Relaxed point defects in CaPd6Bi (P4/mmm)

Each is one defect in a periodic cell, named by the atoms that it adds and removes. Nearby atoms may have rearranged, and its site needn't be the most stable one. Unless it was free, the lattice is the bulk crystal's, which may come from another functional.

One interstitial B atom (BBi8Ca8Pd48), relaxed in r2SCAN with the lattice free:
65
Lattice="-8.223 0 -8.1653 0 -8.223 8.1653 -16.446 16.446 -16.3307" pbc="T T T"
Pd -22.606 16.405 -22.433
Pd -22.606 12.375 -18.42
Pd -20.548 14.386 -18.394
Pd -22.606 10.283 -16.539
Ca -16.443 8.224 -16.316
Pd -18.501 10.283 -16.331
Ca -16.443 12.343 -16.316
Ca -20.532 12.357 -16.34
Ca -16.457 16.432 -16.34
Pd -20.505 10.283 -14.268
Pd -20.546 6.182 -14.242
Pd -16.443 6.161 -14.242
Pd -18.505 8.223 -14.242
Pd -14.383 8.224 -14.238
Pd -16.443 10.283 -14.238
Pd -14.383 12.343 -14.238
Bi -16.438 8.229 -12.259
Bi -16.438 12.338 -12.259
Bi -16.472 4.149 -12.176
Bi -12.294 4.149 -12.176
Pd -18.495 6.172 -12.236
Pd -14.383 6.153 -12.24
Pd -14.383 10.283 -12.218
Pd -14.383 8.191 -10.254
Pd -16.475 10.283 -10.254
Pd -12.291 10.283 -10.254
Pd -18.504 4.118 -10.229
Pd -14.383 4.102 -10.236
Pd -16.441 6.181 -10.229
Pd -12.325 6.181 -10.229
Pd -18.486 8.225 -10.229
Ca -12.324 0.001 -8.151
Pd -14.383 2.06 -8.152
Pd -10.265 2.06 -8.166
Ca -12.324 4.12 -8.151
Ca -8.234 4.134 -8.174
Pd -14.383 6.178 -8.166
Pd -10.272 6.172 -8.154
Ca -12.309 8.209 -8.174
Pd -12.323 -2.062 -6.077
Pd -8.22 -2.041 -6.077
Pd -10.261 0 -6.077
Pd -12.324 2.06 -6.072
Pd -8.262 2.06 -6.102
Pd -10.261 4.12 -6.077
Pd -6.16 4.162 -6.102
Pd -10.272 -2.051 -4.071
Pd -6.16 -2.033 -4.074
Bi -12.329 0.006 -4.093
Pd -10.253 2.06 -4.074
Pd -6.16 2.06 -4.118
Bi -12.329 4.115 -4.093
Bi -8.249 -0.029 -4.011
Bi -4.071 -0.029 -4.011
Pd -10.263 -4.105 -2.064
Pd -8.218 -2.06 -2.064
Pd -10.281 0.002 -2.064
Pd -6.16 0.019 -2.07
Pd -8.202 2.06 -2.07
Pd -4.119 2.06 -2.07
Pd -6.16 -2.058 -0.001
Pd -2.049 -2.051 0.011
B -6.16 -6.163 1.819
Pd -2.059 -4.103 2.088
Pd -2.067 -6.163 4.091
